Relaxed structures from a DFT study of HF adsorbed on fluorinated bixbyite In2O3(111), with 10.1 F per nm²

They can include metastable forms and reference structures, such as a clean host or a free molecule. Learned potentials proposed many of the starting structures, and made any amorphous part.

A slab (F19HIn48O63), relaxed in r2SCAN+rVV10 with the first 40 atoms held:
131
Lattice="14.3236 0 0 -7.1618 12.4046 0 0 0 26" pbc="T T F"
O -0.072 6.263 5
O 1.769 9.211 5
O -1.705 9.331 5
O 3.417 6.011 5.369
O -3.668 6.436 5.37
O 0.243 12.359 5.369
O 10.505 0.03 5.508
O 8.788 2.981 5.468
O 1.933 3.287 5.507
O 5.347 3.3 5.468
O 7.343 6.12 5.468
O 9.039 9.083 5.508
In -0.003 8.268 5.784
In 6.966 1.944 5.857
In 9.152 5.06 5.857
In 5.36 5.396 5.857
In -1.804 5.543 5.966
In 3.259 8.071 5.965
In -1.462 11.191 5.966
In 10.611 2.016 6.104
In 3.6 2.203 6.105
In 1.517 5.307 6.093
In 7.268 8.181 6.105
In -3.327 8.433 6.094
In 1.802 11.065 6.093
In 0.326 2.225 6.333
In -5.4 11.005 6.333
In 5.066 11.575 6.333
O 1.904 0.682 6.372
O 12.775 1.308 6.37
O 6.798 10.41 6.373
O 5.116 0.781 6.595
O 11.085 4.04 6.595
O 5.277 7.579 6.595
O -0.346 4.232 6.854
O 3.665 9.989 6.854
O -3.326 10.585 6.854
O 1.596 7.308 7.069
O -1.633 7.364 7.07
O 0.03 10.133 7.069
O 7.219 2.215 7.924
O 5.427 5.051 7.94
O 8.797 5.16 7.924
O 10.548 1.812 8.207
O 3.435 2.388 8.225
O 7.468 8.166 8.233
O 1.978 11.609 8.337
O 1.915 4.908 8.391
O -3.921 8.292 8.363
O 0.3 1.999 8.487
O -5.608 11.139 8.479
O 5.314 11.674 8.463
In 2.046 0.839 8.832
In 5.353 1.289 8.753
In 12.576 1.346 8.774
In 10.503 4.037 8.757
In 5.622 7.078 8.805
In 6.864 10.185 8.813
In 7.153 4.09 8.947
In 0.008 4.173 8.989
In -3.588 10.303 8.989
In 3.557 10.324 8.971
In 8.727 1.151 9.081
In 1.778 6.985 9.122
In -2.053 7.388 9.128
In 0.247 10.478 9.139
In 3.766 4.298 9.185
In 8.941 6.947 9.153
O -1.956 3.401 9.541
O 5.182 9.036 9.514
O -3.243 12.353 9.516
O 6.861 0.102 9.648
O -0.264 6.305 9.61
O -1.601 9.481 9.565
O 1.82 9.046 9.715
O 10.806 5.917 9.768
O 3.826 6.444 9.767
O 5.447 3.125 9.915
O 8.901 3.231 9.933
O 7.093 5.899 9.988
O 1.738 0.867 10.921
O 12.751 0.93 10.875
O 7.186 10.437 10.929
O 3.722 10.796 11.026
O 9.105 0.831 11.138
O 0.177 3.951 11.125
O 8.854 7.543 11.198
O -3.833 10.221 11.151
F 1.755 6.479 11.309
O 3.291 4.185 11.403
O -1.981 7.463 11.499
O 0.145 10.544 11.518
F 5.83 7.386 11.646
In -1.616 2.949 11.659
In -1.761 9.504 11.742
In 5.345 9.507 11.748
In -3.641 12.344 11.735
In -0.294 6.169 11.8
In -7.079 12.389 11.793
In 7.207 0.187 11.869
In 3.821 6.425 11.946
In 1.988 9.564 11.91
O 5.329 1.044 11.973
In 4.987 3.056 11.983
F 7.071 3.578 12.04
In 10.57 6.46 11.96
In 10.913 0.181 12.069
In 9.141 2.901 12.055
In 7.439 5.937 12.083
In 8.791 9.38 12.184
O 9.3 4.939 12.392
F -2.084 4.968 12.38
O 3.623 8.451 12.409
In 1.651 3.384 12.51
O 11.043 2.208 12.63
F 0.329 8.161 12.551
F 5.363 5.114 12.711
F 3.103 1.855 12.91
F 0.043 1.946 12.963
F -2.199 11.068 13.014
F -5.445 11.466 12.976
F 5.541 11.639 12.954
F -3.955 8.307 13.214
F 6.953 9.3 13.19
F 2.33 11.324 13.179
F 7.958 1.554 13.319
F 0.519 5.105 13.377
F 3.104 6.12 13.915
F 7.617 6.759 13.855
H 2.869 5.077 14.19
F 2.653 3.93 14.286

A slab (F19HIn48O63), relaxed in r2SCAN+rVV10 with the first 40 atoms held:
131
Lattice="14.3236 0 0 -7.1618 12.4046 0 0 0 26" pbc="T T F"
O -0.072 6.263 5
O 1.769 9.211 5
O -1.705 9.331 5
O 3.417 6.011 5.369
O -3.668 6.436 5.37
O 0.243 12.359 5.369
O 10.505 0.03 5.508
O 8.788 2.981 5.468
O 1.933 3.287 5.507
O 5.347 3.3 5.468
O 7.343 6.12 5.468
O 9.039 9.083 5.508
In -0.003 8.268 5.784
In 6.966 1.944 5.857
In 9.152 5.06 5.857
In 5.36 5.396 5.857
In -1.804 5.543 5.966
In 3.259 8.071 5.965
In -1.462 11.191 5.966
In 10.611 2.016 6.104
In 3.6 2.203 6.105
In 1.517 5.307 6.093
In 7.268 8.181 6.105
In -3.327 8.433 6.094
In 1.802 11.065 6.093
In 0.326 2.225 6.333
In -5.4 11.005 6.333
In 5.066 11.575 6.333
O 1.904 0.682 6.372
O 12.775 1.308 6.37
O 6.798 10.41 6.373
O 5.116 0.781 6.595
O 11.085 4.04 6.595
O 5.277 7.579 6.595
O -0.346 4.232 6.854
O 3.665 9.989 6.854
O -3.326 10.585 6.854
O 1.596 7.308 7.069
O -1.633 7.364 7.07
O 0.03 10.133 7.069
O 7.243 2.216 7.917
O 5.432 5.071 7.944
O 8.759 5.156 7.931
O 10.547 1.805 8.204
O 3.444 2.375 8.207
O 7.457 8.175 8.236
O 1.903 4.908 8.348
O -3.941 8.286 8.359
O 2.007 11.585 8.379
O 0.316 1.988 8.498
O -5.59 11.15 8.49
O 5.309 11.664 8.477
In 5.376 1.286 8.732
In 12.58 1.345 8.775
In 10.49 4.023 8.752
In 5.587 7.108 8.817
In 6.89 10.204 8.845
In 2.074 0.848 8.85
In 7.146 4.094 8.983
In 0.005 4.171 8.981
In -3.55 10.29 8.965
In 3.592 10.301 9.017
In 8.736 1.146 9.092
In 3.769 4.296 9.108
In 1.741 6.978 9.115
In -2.091 7.368 9.114
In 0.263 10.478 9.141
In 8.906 6.946 9.158
O 12.362 3.394 9.536
O -1.569 9.454 9.546
O -3.209 12.331 9.489
O -0.306 6.296 9.563
O 5.244 9.061 9.597
O 6.869 0.114 9.661
O 10.748 5.896 9.75
O 3.779 6.483 9.762
O 1.845 9.036 9.751
O 5.465 3.095 9.886
O 8.899 3.224 9.946
O 7.013 5.931 10.033
O 12.799 0.927 10.863
O 1.887 0.932 10.973
O 7.283 10.521 10.965
O 9.138 0.799 11.14
O 0.141 3.998 11.12
O -3.749 10.183 11.118
O 3.265 4.116 11.176
O 8.799 7.546 11.212
O 3.766 10.668 11.157
F 1.631 6.364 11.264
O -2.075 7.418 11.419
O 0.156 10.561 11.477
In -1.611 2.928 11.662
In -1.681 9.43 11.731
In -3.563 12.271 11.7
In 0.196 0.099 11.817
In -0.412 6.133 11.764
F 5.562 7.47 11.833
In 7.211 0.196 11.877
In 4.934 3.037 11.946
In 3.684 6.234 11.927
In 10.503 6.417 11.941
In 1.956 9.582 11.921
In 5.556 9.624 11.892
O 5.291 1.02 12.04
F 7.035 3.496 12.023
In 10.932 0.138 12.114
In 9.13 2.894 12.07
In 7.352 5.978 12.113
In -5.391 9.408 12.166
F -2.198 4.923 12.337
O 9.203 4.94 12.411
In 1.667 3.647 12.53
F 0.126 8.171 12.475
O 11.04 2.181 12.624
F 5.327 5.069 12.628
O 2.977 8.014 12.765
F 0.131 2.048 12.946
F -2.144 10.986 13.005
F -5.286 11.519 12.967
F 5.699 11.833 12.985
F 3.169 2.331 13.167
F -3.923 8.238 13.221
F 7.225 9.259 13.245
F 2.227 11.349 13.167
F 7.973 1.528 13.329
F 0.258 5.071 13.433
H 3.643 8.488 13.356
F 2.823 5.122 13.522
F 4.588 9.553 13.674
F 7.352 6.59 13.96
